Relaxed structures: F-43m NbFeSb(100) on R-3m CuCrO2(1-102)

2 cells of NbFeSb(100) on 2 of CuCrO2(1-102), with [001] along [11-20]; the film is strained by +0.9% and +0.5% in the plane and −0.2% along its normal. The learned potential PET-MAD placed the film on the substrate, for up to three pairs of terminations. DFT then relaxed up to 6 Å on each side of the interface, with the rest of the substrate held and the rest of the film rigid, and the same atoms of each slab alone.

The interface (16 Cr, 16 Cu, 16 Fe, 16 Nb, 32 O and 16 Sb atoms), relaxed in r2SCAN+rVV10:
112
Lattice="5.9385 0 0 0 5.962 0 0 0 56" pbc="T T F"
O 0.002 3.904 6.754
O 2.971 3.904 6.754
Cr 1.486 2.896 7.343
Cr 4.455 2.896 7.343
Cu 0.001 5.671 7.324
Cu 2.971 5.671 7.324
O 2.968 1.534 7.718
O 5.937 1.534 7.718
O 1.485 3.154 9.259
O 4.454 3.154 9.259
Cr 2.968 1.928 9.7
Cr 5.938 1.928 9.7
Cu 1.486 4.929 9.753
Cu 4.455 4.929 9.753
O 1.484 0.74 10.234
O 4.453 0.74 10.234
O 0 2.414 11.645
O 2.969 2.414 11.645
Cr 1.485 1.199 12.159
Cr 4.454 1.199 12.159
Cu 0 4.18 12.159
Cu 2.969 4.18 12.159
O 0 5.946 12.674
O 2.969 5.946 12.674
O 1.485 1.718 14.076
O 4.454 1.718 14.076
Cr 0 0.502 14.591
Cr 2.969 0.502 14.591
Cu 1.485 3.484 14.591
Cu 4.454 3.484 14.591
O 1.485 5.25 15.106
O 4.454 5.25 15.106
O 0 1.021 16.508
O 2.969 1.021 16.508
Cu 0 2.787 17.023
Cu 2.969 2.787 17.023
Cr 1.485 5.768 17.023
Cr 4.454 5.768 17.023
O 0 4.553 17.538
O 2.969 4.553 17.538
O 1.485 0.324 18.94
O 4.454 0.324 18.94
Cu 1.485 2.09 19.455
Cu 4.454 2.09 19.455
Cr 0 5.071 19.455
Cr 2.969 5.071 19.455
O 4.45 3.854 19.948
O 1.49 3.86 19.968
O 2.981 5.569 21.373
O 5.932 5.569 21.373
Cu 0.015 1.381 21.838
Cu 2.946 1.369 21.899
Cr 4.462 4.323 21.866
Cr 1.486 4.37 21.892
O 0.033 3.143 22.325
O 2.94 3.14 22.413
O 4.445 4.798 23.775
O 1.54 4.891 23.834
Cu 4.335 0.618 24.065
Cr 2.996 3.603 24.329
Cr 0.041 3.664 24.327
Cu 1.546 0.718 24.398
O 4.497 2.358 24.548
O 1.506 2.528 25.032
Fe 5.397 1.576 26.062
Nb 1.117 2.993 27.191
Sb 1.086 5.956 27.238
Nb 4.027 0.176 27.285
Sb 4.025 3.207 27.366
Fe 2.474 1.679 28.733
Fe 5.47 4.682 28.803
Nb 1.011 0.185 30.226
Sb 3.973 0.204 30.236
Sb 1.006 3.169 30.213
Nb 3.976 3.187 30.265
Fe 5.461 1.686 31.704
Fe 2.492 4.667 31.704
Sb 1.006 0.195 33.178
Nb 3.977 0.196 33.179
Nb 1.008 3.177 33.179
Sb 3.976 3.176 33.178
Fe 2.492 1.686 34.653
Fe 5.461 4.667 34.653
Nb 1.008 0.196 36.128
Sb 3.976 0.195 36.127
Sb 1.006 3.176 36.127
Nb 3.977 3.177 36.128
Fe 5.461 1.686 37.601
Fe 2.492 4.667 37.601
Sb 1.006 0.195 39.076
Nb 3.977 0.196 39.077
Nb 1.008 3.177 39.077
Sb 3.976 3.176 39.076
Fe 2.492 1.686 40.55
Fe 5.461 4.667 40.55
Nb 1.008 0.196 42.026
Sb 3.976 0.195 42.025
Sb 1.006 3.176 42.025
Nb 3.977 3.177 42.026
Fe 5.461 1.686 43.499
Fe 2.492 4.667 43.499
Sb 1.014 0.196 44.932
Sb 3.975 3.183 44.934
Nb 3.985 0.204 45.019
Nb 1.005 3.175 45.019
Fe 2.494 1.688 46.429
Fe 5.465 4.67 46.425
Nb 1.15 0.053 47.781
Nb 3.837 3.324 47.788
Sb 4.133 0.354 48.094
Sb 0.853 3.023 48.094
Fe 2.498 4.668 49.085

The strained slab of F-43m NbFeSb(100) alone (16 Fe, 16 Nb and 16 Sb atoms), relaxed in r2SCAN+rVV10:
48
Lattice="5.9385 0 0 0 5.962 0 0 0 36" pbc="T T F"
Fe 5.351 1.519 6.589
Sb 3.728 3.15 7.561
Sb 1.038 5.852 7.56
Nb 3.983 0.151 7.795
Nb 0.782 2.89 7.795
Fe 2.383 1.52 9.183
Fe 5.353 4.5 9.181
Nb 0.895 0.032 10.593
Nb 3.871 3.006 10.594
Sb 3.863 0.023 10.668
Sb 0.904 3.016 10.668
Fe 5.353 1.518 12.102
Fe 2.384 4.499 12.102
Sb 0.899 0.028 13.577
Nb 3.869 0.029 13.578
Nb 0.9 3.01 13.578
Sb 3.868 3.009 13.577
Fe 2.384 1.518 15.051
Fe 5.353 4.499 15.051
Nb 0.9 0.029 16.527
Sb 3.868 0.028 16.526
Sb 0.899 3.009 16.526
Nb 3.869 3.01 16.527
Fe 5.353 1.518 18
Fe 2.384 4.499 18
Sb 0.899 0.028 19.475
Nb 3.869 0.029 19.475
Nb 0.9 3.01 19.475
Sb 3.868 3.009 19.475
Fe 2.384 1.518 20.949
Fe 5.353 4.499 20.949
Nb 0.9 0.029 22.424
Sb 3.868 0.028 22.423
Sb 0.899 3.009 22.423
Nb 3.869 3.01 22.424
Fe 5.353 1.518 23.898
Fe 2.384 4.499 23.898
Sb 0.906 0.028 25.331
Sb 3.867 3.015 25.333
Nb 3.877 0.036 25.417
Nb 0.898 3.007 25.418
Fe 2.386 1.52 26.828
Fe 5.358 4.503 26.823
Nb 3.729 3.156 28.186
Nb 1.042 5.847 28.18
Sb 4.026 0.187 28.493
Sb 0.745 2.856 28.493
Fe 2.39 4.5 29.483
